Relaxed crystal structures

MnIn17Al18P36 (Pm), relaxed in r2SCANh:
{"group": "Pm", "cell": {"a": 11.989, "b": 11.97, "c": 12.081, "beta": 109.28}, "sites": [["Mn", "1a", 0, 0, 0], ["In", "1a", 0.1669, 0, 0.5002], ["In", "1a", 0.3293, 0, 0.0008], ["In", "1a", 0.4996, 0, 0.4995], ["In", "1a", 0.671, 0, 0.0008], ["In", "1a", 0.8331, 0, 0.4995], ["In", "2c", 0.1669, 0.3334, 0.5012], ["In", "2c", 0.333, 0.3332, 0], ["In", "2c", 0.5, 0.333, 0.5001], ["In", "2c", 0.6671, 0.3331, 0.0002], ["In", "2c", 0.8333, 0.3332, 0.4995], ["In", "2c", 0.9999, 0.3294, 0.9998], ["Al", "1b", 0.083, 0.5, 0.7504], ["Al", "1b", 0.2496, 0.5, 0.2501], ["Al", "1b", 0.4169, 0.5, 0.7504], ["Al", "1b", 0.5832, 0.5, 0.2499], ["Al", "1b", 0.7499, 0.5, 0.7499], ["Al", "1b", 0.9171, 0.5, 0.2499], ["Al", "2c", 0.0823, 0.1658, 0.7507], ["Al", "2c", 0.2489, 0.1656, 0.2495], ["Al", "2c", 0.417, 0.1663, 0.7508], ["Al", "2c", 0.5831, 0.1665, 0.2495], ["Al", "2c", 0.7512, 0.166, 0.7504], ["Al", "2c", 0.9175, 0.1655, 0.2496], ["P", "1a", 0.045, 0, 0.6354], ["P", "1a", 0.203, 0, 0.134], ["P", "1a", 0.3788, 0, 0.6362], ["P", "1a", 0.5447, 0, 0.1347], ["P", "1a", 0.7114, 0, 0.6352], ["P", "1a", 0.8859, 0, 0.1339], ["P", "1b", 0.1215, 0.5, 0.3646], ["P", "1b", 0.2878, 0.5, 0.8639], ["P", "1b", 0.4545, 0.5, 0.364], ["P", "1b", 0.6215, 0.5, 0.8641], ["P", "1b", 0.788, 0.5, 0.3635], ["P", "1b", 0.9545, 0.5, 0.8649], ["P", "2c", 0.0448, 0.3331, 0.6367], ["P", "2c", 0.1216, 0.1671, 0.3649], ["P", "2c", 0.2117, 0.333, 0.1361], ["P", "2c", 0.2874, 0.1663, 0.864], ["P", "2c", 0.3791, 0.3331, 0.6366], ["P", "2c", 0.454, 0.1665, 0.3631], ["P", "2c", 0.5452, 0.3334, 0.1357], ["P", "2c", 0.6219, 0.1664, 0.8641], ["P", "2c", 0.7123, 0.333, 0.636], ["P", "2c", 0.7879, 0.1664, 0.363], ["P", "2c", 0.879, 0.3329, 0.1362], ["P", "2c", 0.9552, 0.1587, 0.8663]]}

MnIn17Al18P36 (Pm), relaxed in PBEsol:
{"group": "Pm", "cell": {"a": 11.967, "b": 11.967, "c": 12.03, "beta": 109.36}, "sites": [["Mn", "1a", 0, 0, 0], ["In", "1a", 0.167, 0, 0.5003], ["In", "1a", 0.3281, 0, 0.0013], ["In", "1a", 0.4992, 0, 0.4992], ["In", "1a", 0.6725, 0, 0.0012], ["In", "1a", 0.833, 0, 0.4989], ["In", "2c", 0.1667, 0.3331, 0.5021], ["In", "2c", 0.3328, 0.3333, 0.0001], ["In", "2c", 0.4999, 0.3322, 0.5], ["In", "2c", 0.6671, 0.3333, 0], ["In", "2c", 0.8333, 0.3326, 0.4988], ["In", "2c", 0.9994, 0.3282, 0.9987], ["Al", "1b", 0.0825, 0.5, 0.7505], ["Al", "1b", 0.2493, 0.5, 0.2505], ["Al", "1b", 0.417, 0.5, 0.7504], ["Al", "1b", 0.5831, 0.5, 0.25], ["Al", "1b", 0.7501, 0.5, 0.7492], ["Al", "1b", 0.9172, 0.5, 0.2497], ["Al", "2c", 0.0819, 0.1648, 0.7518], ["Al", "2c", 0.2475, 0.1653, 0.2485], ["Al", "2c", 0.417, 0.1661, 0.7513], ["Al", "2c", 0.5828, 0.1663, 0.249], ["Al", "2c", 0.752, 0.165, 0.7511], ["Al", "2c", 0.918, 0.165, 0.2484], ["P", "1a", 0.0448, 0, 0.6352], ["P", "1a", 0.196, 0, 0.1302], ["P", "1a", 0.3789, 0, 0.6363], ["P", "1a", 0.5445, 0, 0.1338], ["P", "1a", 0.7112, 0, 0.6345], ["P", "1a", 0.8906, 0, 0.1299], ["P", "1b", 0.1215, 0.5, 0.3659], ["P", "1b", 0.2876, 0.5, 0.8639], ["P", "1b", 0.4547, 0.5, 0.3648], ["P", "1b", 0.6218, 0.5, 0.8639], ["P", "1b", 0.7881, 0.5, 0.3636], ["P", "1b", 0.9546, 0.5, 0.8655], ["P", "2c", 0.0443, 0.3324, 0.6376], ["P", "2c", 0.1216, 0.1672, 0.3653], ["P", "2c", 0.2112, 0.3331, 0.1359], ["P", "2c", 0.2872, 0.1662, 0.8646], ["P", "2c", 0.3792, 0.3328, 0.6368], ["P", "2c", 0.4531, 0.166, 0.3623], ["P", "2c", 0.545, 0.3334, 0.1355], ["P", "2c", 0.6223, 0.1663, 0.8645], ["P", "2c", 0.7129, 0.3321, 0.636], ["P", "2c", 0.7881, 0.1659, 0.362], ["P", "2c", 0.8791, 0.3329, 0.1358], ["P", "2c", 0.9564, 0.1529, 0.8703]]}

VIn17Al18P36 (Pm), relaxed in r2SCANh:
{"group": "Pm", "cell": {"a": 12.009, "b": 12.005, "c": 12.034, "beta": 109.45}, "sites": [["V", "1a", 0, 0, 0], ["In", "1a", 0.1668, 0, 0.5005], ["In", "1a", 0.331, 0, 0.0007], ["In", "1a", 0.4997, 0, 0.4999], ["In", "1a", 0.6693, 0, 0.0006], ["In", "1a", 0.8334, 0, 0.4996], ["In", "2c", 0.1666, 0.3329, 0.5016], ["In", "2c", 0.3332, 0.3335, 0.0005], ["In", "2c", 0.5001, 0.3322, 0.5002], ["In", "2c", 0.6669, 0.3334, 0.0002], ["In", "2c", 0.8336, 0.3325, 0.4996], ["In", "2c", 0.9999, 0.3314, 0.0002], ["Al", "1b", 0.083, 0.5, 0.7505], ["Al", "1b", 0.25, 0.5, 0.2512], ["Al", "1b", 0.4169, 0.5, 0.7502], ["Al", "1b", 0.5834, 0.5, 0.2505], ["Al", "1b", 0.7502, 0.5, 0.7494], ["Al", "1b", 0.9169, 0.5, 0.2506], ["Al", "2c", 0.0829, 0.1654, 0.752], ["Al", "2c", 0.2481, 0.1659, 0.2488], ["Al", "2c", 0.4168, 0.1665, 0.7506], ["Al", "2c", 0.5832, 0.1664, 0.2495], ["Al", "2c", 0.7513, 0.1653, 0.7515], ["Al", "2c", 0.9175, 0.1657, 0.2485], ["P", "1a", 0.0452, 0, 0.6361], ["P", "1a", 0.2013, 0, 0.1307], ["P", "1a", 0.3788, 0, 0.6363], ["P", "1a", 0.5449, 0, 0.135], ["P", "1a", 0.7118, 0, 0.6354], ["P", "1a", 0.8856, 0, 0.1303], ["P", "1b", 0.1213, 0.5, 0.3655], ["P", "1b", 0.2879, 0.5, 0.8639], ["P", "1b", 0.4551, 0.5, 0.365], ["P", "1b", 0.6216, 0.5, 0.8636], ["P", "1b", 0.7881, 0.5, 0.3644], ["P", "1b", 0.9546, 0.5, 0.8646], ["P", "2c", 0.0448, 0.3324, 0.6377], ["P", "2c", 0.1214, 0.1669, 0.3646], ["P", "2c", 0.2118, 0.3336, 0.1365], ["P", "2c", 0.2879, 0.1667, 0.8643], ["P", "2c", 0.3789, 0.3331, 0.6365], ["P", "2c", 0.4535, 0.166, 0.3626], ["P", "2c", 0.5454, 0.3335, 0.1361], ["P", "2c", 0.6215, 0.1666, 0.8641], ["P", "2c", 0.7129, 0.332, 0.6365], ["P", "2c", 0.7882, 0.166, 0.3623], ["P", "2c", 0.8787, 0.3335, 0.1363], ["P", "2c", 0.9565, 0.1582, 0.87]]}

In17Al18SiP36 (Pm), relaxed in r2SCANh:
{"group": "Pm", "cell": {"a": 11.983, "b": 11.984, "c": 12.007, "beta": 109.18}, "sites": [["In", "1a", 0, 0, 0], ["In", "1a", 0.1645, 0, 0.4985], ["In", "1a", 0.3323, 0, 0.9982], ["In", "1a", 0.5004, 0, 0.4971], ["In", "1a", 0.6664, 0, 0.9981], ["In", "2c", 0.1667, 0.3343, 0.5001], ["In", "2c", 0.3341, 0.3308, 0.9992], ["In", "2c", 0.4995, 0.3343, 0.4989], ["In", "2c", 0.6668, 0.331, 0.9977], ["In", "2c", 0.8341, 0.3325, 0.5011], ["In", "2c", 0.9991, 0.3323, 0.0024], ["Al", "1b", 0.0836, 0.5, 0.7532], ["Al", "1b", 0.2494, 0.5, 0.2485], ["Al", "1b", 0.4162, 0.5, 0.7503], ["Al", "1b", 0.583, 0.5, 0.2477], ["Al", "1b", 0.75, 0.5, 0.7509], ["Al", "1b", 0.9156, 0.5, 0.2499], ["Al", "2c", 0.0786, 0.1665, 0.7466], ["Al", "2c", 0.249, 0.1666, 0.2489], ["Al", "2c", 0.4156, 0.1665, 0.7479], ["Al", "2c", 0.584, 0.1634, 0.2522], ["Al", "2c", 0.7517, 0.1666, 0.7451], ["Al", "2c", 0.9168, 0.1633, 0.2535], ["Si", "1a", 0.8331, 0, 0.4991], ["P", "1a", 0.0266, 0, 0.6236], ["P", "1a", 0.2115, 0, 0.1353], ["P", "1a", 0.3777, 0, 0.6338], ["P", "1a", 0.5446, 0, 0.1344], ["P", "1a", 0.7207, 0, 0.6218], ["P", "1a", 0.8775, 0, 0.1358], ["P", "1b", 0.1202, 0.5, 0.3627], ["P", "1b", 0.2883, 0.5, 0.8655], ["P", "1b", 0.4538, 0.5, 0.3617], ["P", "1b", 0.6207, 0.5, 0.8645], ["P", "1b", 0.7867, 0.5, 0.3639], ["P", "1b", 0.9535, 0.5, 0.8669], ["P", "2c", 0.0452, 0.3346, 0.6367], ["P", "2c", 0.1209, 0.1672, 0.3642], ["P", "2c", 0.2116, 0.3329, 0.1352], ["P", "2c", 0.284, 0.1649, 0.8595], ["P", "2c", 0.3783, 0.3338, 0.6355], ["P", "2c", 0.4532, 0.1672, 0.3632], ["P", "2c", 0.5475, 0.3301, 0.1369], ["P", "2c", 0.6212, 0.1645, 0.8588], ["P", "2c", 0.7109, 0.3344, 0.6351], ["P", "2c", 0.7905, 0.1532, 0.3764], ["P", "2c", 0.8766, 0.3307, 0.1393], ["P", "2c", 0.9534, 0.1666, 0.8638]]}

VIn17Al18P36 (Pm), relaxed in PBEsol:
{"group": "Pm", "cell": {"a": 11.988, "b": 11.988, "c": 12.009, "beta": 109.44}, "sites": [["V", "1a", 0, 0, 0], ["In", "1a", 0.1667, 0, 0.5001], ["In", "1a", 0.3305, 0, 0.0005], ["In", "1a", 0.4995, 0, 0.4994], ["In", "1a", 0.6697, 0, 0.0002], ["In", "1a", 0.8333, 0, 0.4993], ["In", "2c", 0.1664, 0.3328, 0.5015], ["In", "2c", 0.333, 0.3335, 0.0001], ["In", "2c", 0.5001, 0.3321, 0.4999], ["In", "2c", 0.6668, 0.3334, 0.9998], ["In", "2c", 0.8335, 0.3324, 0.499], ["In", "2c", 0.9997, 0.3307, 0.9995], ["Al", "1b", 0.0828, 0.5, 0.7502], ["Al", "1b", 0.25, 0.5, 0.2511], ["Al", "1b", 0.4168, 0.5, 0.7499], ["Al", "1b", 0.5833, 0.5, 0.2501], ["Al", "1b", 0.75, 0.5, 0.7489], ["Al", "1b", 0.917, 0.5, 0.2501], ["Al", "2c", 0.0827, 0.165, 0.7523], ["Al", "2c", 0.2475, 0.1657, 0.248], ["Al", "2c", 0.4168, 0.1664, 0.7505], ["Al", "2c", 0.5831, 0.1664, 0.2492], ["Al", "2c", 0.7518, 0.165, 0.7517], ["Al", "2c", 0.9176, 0.1655, 0.2477], ["P", "1a", 0.0451, 0, 0.6356], ["P", "1a", 0.1981, 0, 0.1286], ["P", "1a", 0.3787, 0, 0.636], ["P", "1a", 0.5449, 0, 0.1346], ["P", "1a", 0.7116, 0, 0.6349], ["P", "1a", 0.8874, 0, 0.1282], ["P", "1b", 0.1214, 0.5, 0.3657], ["P", "1b", 0.2878, 0.5, 0.8637], ["P", "1b", 0.4553, 0.5, 0.3651], ["P", "1b", 0.6216, 0.5, 0.8635], ["P", "1b", 0.7882, 0.5, 0.3642], ["P", "1b", 0.9545, 0.5, 0.8647], ["P", "2c", 0.0446, 0.3321, 0.6376], ["P", "2c", 0.1214, 0.1669, 0.3646], ["P", "2c", 0.2117, 0.3337, 0.1361], ["P", "2c", 0.2879, 0.1666, 0.8644], ["P", "2c", 0.3789, 0.333, 0.6362], ["P", "2c", 0.4531, 0.1659, 0.3622], ["P", "2c", 0.5453, 0.3335, 0.1357], ["P", "2c", 0.6216, 0.1666, 0.8641], ["P", "2c", 0.713, 0.3318, 0.6362], ["P", "2c", 0.7884, 0.1658, 0.362], ["P", "2c", 0.8787, 0.3334, 0.1358], ["P", "2c", 0.9571, 0.1554, 0.8718]]}

In17Al18BP36 (Pm), relaxed in r2SCANh:
{"group": "Pm", "cell": {"a": 11.953, "b": 11.949, "c": 11.962, "beta": 109.46}, "sites": [["In", "1a", 0, 0, 0], ["In", "1a", 0.0011, 0, 0.6526], ["In", "1a", 0.4975, 0, 0.1597], ["In", "1a", 0.4981, 0, 0.8252], ["In", "1a", 0.5003, 0, 0.4924], ["In", "2c", 0.0004, 0.3342, 0.6591], ["In", "2c", 0.4971, 0.3294, 0.1604], ["In", "2c", 0.4996, 0.3284, 0.8269], ["In", "2c", 0.5042, 0.3308, 0.491], ["In", "2c", 0.9991, 0.3272, 0.3257], ["In", "2c", 0.9989, 0.3341, 0.9929], ["Al", "1b", 0.2512, 0.5, 0.2438], ["Al", "1b", 0.251, 0.5, 0.9099], ["Al", "1b", 0.2546, 0.5, 0.5768], ["Al", "1b", 0.7462, 0.5, 0.0765], ["Al", "1b", 0.7488, 0.5, 0.7428], ["Al", "1b", 0.7504, 0.5, 0.4075], ["Al", "2c", 0.2401, 0.1624, 0.2457], ["Al", "2c", 0.2413, 0.163, 0.5668], ["Al", "2c", 0.2473, 0.1654, 0.9088], ["Al", "2c", 0.7505, 0.166, 0.7429], ["Al", "2c", 0.7575, 0.1605, 0.0832], ["Al", "2c", 0.7595, 0.1604, 0.4081], ["B", "1a", 0.9998, 0, 0.3258], ["P", "1a", 0.1112, 0, 0.2245], ["P", "1a", 0.1124, 0, 0.5021], ["P", "1a", 0.1317, 0, 0.8703], ["P", "1a", 0.6341, 0, 0.0383], ["P", "1a", 0.6356, 0, 0.7049], ["P", "1a", 0.6366, 0, 0.3709], ["P", "1b", 0.3652, 0.5, 0.1149], ["P", "1b", 0.3677, 0.5, 0.7833], ["P", "1b", 0.3694, 0.5, 0.4473], ["P", "1b", 0.861, 0.5, 0.9478], ["P", "1b", 0.8623, 0.5, 0.6133], ["P", "1b", 0.8653, 0.5, 0.2801], ["P", "2c", 0.1355, 0.3341, 0.2049], ["P", "2c", 0.1357, 0.3339, 0.8717], ["P", "2c", 0.1368, 0.3349, 0.5375], ["P", "2c", 0.3561, 0.1634, 0.1157], ["P", "2c", 0.3567, 0.1636, 0.7749], ["P", "2c", 0.3637, 0.1666, 0.4466], ["P", "2c", 0.6359, 0.3322, 0.705], ["P", "2c", 0.6378, 0.3274, 0.0422], ["P", "2c", 0.6425, 0.3285, 0.3694], ["P", "2c", 0.8637, 0.1665, 0.9478], ["P", "2c", 0.8649, 0.1666, 0.6144], ["P", "2c", 0.8882, 0.139, 0.2886]]}

In17GaAl18P36 (Pm), relaxed in r2SCANh:
{"group": "Pm", "cell": {"a": 12.007, "b": 11.995, "c": 12.024, "beta": 109.41}, "sites": [["In", "1a", 0, 0, 0], ["In", "1a", 0.1647, 0, 0.4994], ["In", "1a", 0.3336, 0, 0.9998], ["In", "1a", 0.5021, 0, 0.4991], ["In", "1a", 0.6669, 0, 0.9992], ["In", "2c", 0.1667, 0.3336, 0.4997], ["In", "2c", 0.3331, 0.3317, 0.9994], ["In", "2c", 0.5002, 0.3336, 0.4992], ["In", "2c", 0.6674, 0.3325, 0.998], ["In", "2c", 0.8335, 0.3316, 0.4995], ["In", "2c", 0.9998, 0.3321, 0.0003], ["Ga", "1a", 0.8335, 0, 0.4994], ["Al", "1b", 0.0833, 0.5, 0.7506], ["Al", "1b", 0.25, 0.5, 0.249], ["Al", "1b", 0.4168, 0.5, 0.7497], ["Al", "1b", 0.5831, 0.5, 0.2478], ["Al", "1b", 0.7507, 0.5, 0.7492], ["Al", "1b", 0.9165, 0.5, 0.2489], ["Al", "2c", 0.0812, 0.1649, 0.747], ["Al", "2c", 0.2503, 0.1663, 0.2502], ["Al", "2c", 0.4168, 0.1665, 0.7492], ["Al", "2c", 0.5862, 0.1654, 0.252], ["Al", "2c", 0.7506, 0.1648, 0.7463], ["Al", "2c", 0.916, 0.1653, 0.2524], ["P", "1a", 0.1213, 0, 0.8638], ["P", "1a", 0.2884, 0, 0.3646], ["P", "1a", 0.4548, 0, 0.8635], ["P", "1a", 0.6331, 0, 0.3711], ["P", "1a", 0.7882, 0, 0.863], ["P", "1a", 0.9485, 0, 0.3715], ["P", "1b", 0.0452, 0.5, 0.1351], ["P", "1b", 0.212, 0.5, 0.6364], ["P", "1b", 0.3779, 0.5, 0.1342], ["P", "1b", 0.5457, 0.5, 0.6359], ["P", "1b", 0.7122, 0.5, 0.1337], ["P", "1b", 0.879, 0.5, 0.6351], ["P", "2c", 0.045, 0.1655, 0.1379], ["P", "2c", 0.12, 0.3314, 0.8628], ["P", "2c", 0.2121, 0.1666, 0.6356], ["P", "2c", 0.288, 0.3335, 0.3634], ["P", "2c", 0.3806, 0.1656, 0.1377], ["P", "2c", 0.4547, 0.333, 0.8634], ["P", "2c", 0.5454, 0.1667, 0.6352], ["P", "2c", 0.6215, 0.3339, 0.363], ["P", "2c", 0.7124, 0.1666, 0.1356], ["P", "2c", 0.7887, 0.3318, 0.8613], ["P", "2c", 0.8762, 0.1578, 0.6274], ["P", "2c", 0.9547, 0.3336, 0.3634]]}

ZnIn17Al18P36 (Pm), relaxed in r2SCANh:
{"group": "Pm", "cell": {"a": 11.983, "b": 11.982, "c": 12.056, "beta": 109.34}, "sites": [["Zn", "1a", 0, 0, 0], ["In", "1a", 0.1663, 0, 0.4997], ["In", "1a", 0.3296, 0, 0.0015], ["In", "1a", 0.5001, 0, 0.4993], ["In", "1a", 0.6714, 0, 0.0014], ["In", "1a", 0.8332, 0, 0.4996], ["In", "2c", 0.1663, 0.3327, 0.5007], ["In", "2c", 0.3327, 0.333, 0.9999], ["In", "2c", 0.5002, 0.3324, 0.4998], ["In", "2c", 0.6672, 0.333, 0.9998], ["In", "2c", 0.8334, 0.3327, 0.4995], ["In", "2c", 0.9994, 0.3293, 0.9982], ["Al", "1b", 0.0827, 0.5, 0.7503], ["Al", "1b", 0.2497, 0.5, 0.25], ["Al", "1b", 0.4168, 0.5, 0.75], ["Al", "1b", 0.5831, 0.5, 0.2498], ["Al", "1b", 0.7505, 0.5, 0.7495], ["Al", "1b", 0.9169, 0.5, 0.2495], ["Al", "2c", 0.0812, 0.1657, 0.7529], ["Al", "2c", 0.248, 0.1638, 0.247], ["Al", "2c", 0.4169, 0.1664, 0.7506], ["Al", "2c", 0.5831, 0.1661, 0.2493], ["Al", "2c", 0.7539, 0.1658, 0.7525], ["Al", "2c", 0.9167, 0.1637, 0.247], ["P", "1a", 0.0453, 0, 0.6362], ["P", "1a", 0.2004, 0, 0.1298], ["P", "1a", 0.3788, 0, 0.636], ["P", "1a", 0.5449, 0, 0.1346], ["P", "1a", 0.7121, 0, 0.6361], ["P", "1a", 0.8861, 0, 0.1297], ["P", "1b", 0.1214, 0.5, 0.3647], ["P", "1b", 0.2878, 0.5, 0.8638], ["P", "1b", 0.4548, 0.5, 0.3643], ["P", "1b", 0.6216, 0.5, 0.8637], ["P", "1b", 0.7881, 0.5, 0.3637], ["P", "1b", 0.9548, 0.5, 0.8648], ["P", "2c", 0.045, 0.3325, 0.6371], ["P", "2c", 0.1212, 0.1667, 0.3636], ["P", "2c", 0.2114, 0.3331, 0.136], ["P", "2c", 0.2875, 0.1661, 0.864], ["P", "2c", 0.3788, 0.3331, 0.6362], ["P", "2c", 0.4535, 0.1662, 0.3626], ["P", "2c", 0.5453, 0.3333, 0.1357], ["P", "2c", 0.6219, 0.1661, 0.8639], ["P", "2c", 0.7127, 0.3323, 0.6364], ["P", "2c", 0.7883, 0.1662, 0.3625], ["P", "2c", 0.8792, 0.333, 0.1359], ["P", "2c", 0.9567, 0.1572, 0.8701]]}

In17Al18SnP36 (Pm), relaxed in r2SCANh:
{"group": "Pm", "cell": {"a": 12.027, "b": 12.023, "c": 12.056, "beta": 109.09}, "sites": [["In", "1a", 0, 0, 0], ["In", "1a", 0.1641, 0, 0.4989], ["In", "1a", 0.3312, 0, 0.9977], ["In", "1a", 0.4977, 0, 0.4995], ["In", "1a", 0.8314, 0, 0.4998], ["In", "2c", 0.1655, 0.3341, 0.4995], ["In", "2c", 0.331, 0.3336, 0.9994], ["In", "2c", 0.4981, 0.3331, 0.4994], ["In", "2c", 0.6652, 0.3341, 0.0008], ["In", "2c", 0.8318, 0.3338, 0.5001], ["In", "2c", 0.9981, 0.3334, 0.9999], ["Al", "1b", 0.0813, 0.5, 0.7498], ["Al", "1b", 0.247, 0.5, 0.2498], ["Al", "1b", 0.4155, 0.5, 0.7505], ["Al", "1b", 0.5805, 0.5, 0.2501], ["Al", "1b", 0.7484, 0.5, 0.7503], ["Al", "1b", 0.9139, 0.5, 0.2499], ["Al", "2c", 0.0798, 0.1668, 0.7493], ["Al", "2c", 0.2483, 0.1669, 0.2496], ["Al", "2c", 0.4114, 0.1669, 0.7482], ["Al", "2c", 0.5822, 0.1675, 0.2498], ["Al", "2c", 0.7475, 0.1668, 0.749], ["Al", "2c", 0.9167, 0.1681, 0.2527], ["Sn", "1a", 0.6694, 0, 0.9983], ["P", "1a", 0.0427, 0, 0.6356], ["P", "1a", 0.2113, 0, 0.1357], ["P", "1a", 0.3755, 0, 0.6353], ["P", "1a", 0.5437, 0, 0.1343], ["P", "1a", 0.7092, 0, 0.6358], ["P", "1a", 0.8832, 0, 0.142], ["P", "1b", 0.1172, 0.5, 0.3627], ["P", "1b", 0.2856, 0.5, 0.8635], ["P", "1b", 0.4512, 0.5, 0.3637], ["P", "1b", 0.6196, 0.5, 0.8644], ["P", "1b", 0.7845, 0.5, 0.3634], ["P", "1b", 0.9524, 0.5, 0.8639], ["P", "2c", 0.0432, 0.3335, 0.6357], ["P", "2c", 0.1199, 0.1673, 0.3642], ["P", "2c", 0.2096, 0.3334, 0.1357], ["P", "2c", 0.2839, 0.1671, 0.8631], ["P", "2c", 0.377, 0.3336, 0.6361], ["P", "2c", 0.4526, 0.1662, 0.363], ["P", "2c", 0.5425, 0.3335, 0.1357], ["P", "2c", 0.6153, 0.1693, 0.8609], ["P", "2c", 0.7095, 0.3335, 0.636], ["P", "2c", 0.7857, 0.1669, 0.3642], ["P", "2c", 0.8766, 0.333, 0.1363], ["P", "2c", 0.9511, 0.1666, 0.8639]]}

In17Al18BiP36 (Pm), relaxed in r2SCANh:
{"group": "Pm", "cell": {"a": 12.048, "b": 12.039, "c": 12.107, "beta": 109.4}, "sites": [["In", "1a", 0, 0, 0], ["In", "1a", 0.1652, 0, 0.5007], ["In", "1a", 0.3307, 0, 0.0014], ["In", "1a", 0.498, 0, 0.5012], ["In", "1a", 0.832, 0, 0.5005], ["In", "2c", 0.1656, 0.3352, 0.5008], ["In", "2c", 0.3316, 0.333, 0.001], ["In", "2c", 0.4975, 0.3347, 0.5019], ["In", "2c", 0.6651, 0.3344, 0.0007], ["In", "2c", 0.8323, 0.335, 0.4988], ["In", "2c", 0.9984, 0.333, 0.0001], ["Al", "1b", 0.0817, 0.5, 0.7509], ["Al", "1b", 0.2484, 0.5, 0.2501], ["Al", "1b", 0.4155, 0.5, 0.7528], ["Al", "1b", 0.5814, 0.5, 0.2507], ["Al", "1b", 0.7486, 0.5, 0.7511], ["Al", "1b", 0.9155, 0.5, 0.2487], ["Al", "2c", 0.0818, 0.167, 0.7499], ["Al", "2c", 0.2479, 0.1667, 0.2508], ["Al", "2c", 0.4126, 0.1684, 0.7477], ["Al", "2c", 0.5807, 0.1685, 0.2549], ["Al", "2c", 0.7492, 0.1688, 0.7461], ["Al", "2c", 0.9178, 0.1684, 0.2539], ["Bi", "1a", 0.6668, 0, 0.0006], ["P", "1a", 0.1201, 0, 0.8639], ["P", "1a", 0.2861, 0, 0.3646], ["P", "1a", 0.4392, 0, 0.8547], ["P", "1a", 0.6194, 0, 0.3658], ["P", "1a", 0.7946, 0, 0.8512], ["P", "1a", 0.9533, 0, 0.3647], ["P", "1b", 0.044, 0.5, 0.1352], ["P", "1b", 0.2115, 0.5, 0.6385], ["P", "1b", 0.377, 0.5, 0.1363], ["P", "1b", 0.5434, 0.5, 0.6391], ["P", "1b", 0.7105, 0.5, 0.1368], ["P", "1b", 0.8771, 0.5, 0.6371], ["P", "2c", 0.0431, 0.1665, 0.1365], ["P", "2c", 0.1198, 0.3331, 0.8645], ["P", "2c", 0.2088, 0.1679, 0.6346], ["P", "2c", 0.2862, 0.3337, 0.3644], ["P", "2c", 0.377, 0.1667, 0.1374], ["P", "2c", 0.453, 0.3327, 0.8654], ["P", "2c", 0.5434, 0.1671, 0.6364], ["P", "2c", 0.6188, 0.3352, 0.367], ["P", "2c", 0.7133, 0.1778, 0.1484], ["P", "2c", 0.7863, 0.3328, 0.8644], ["P", "2c", 0.878, 0.1685, 0.6336], ["P", "2c", 0.955, 0.3357, 0.3649]]}
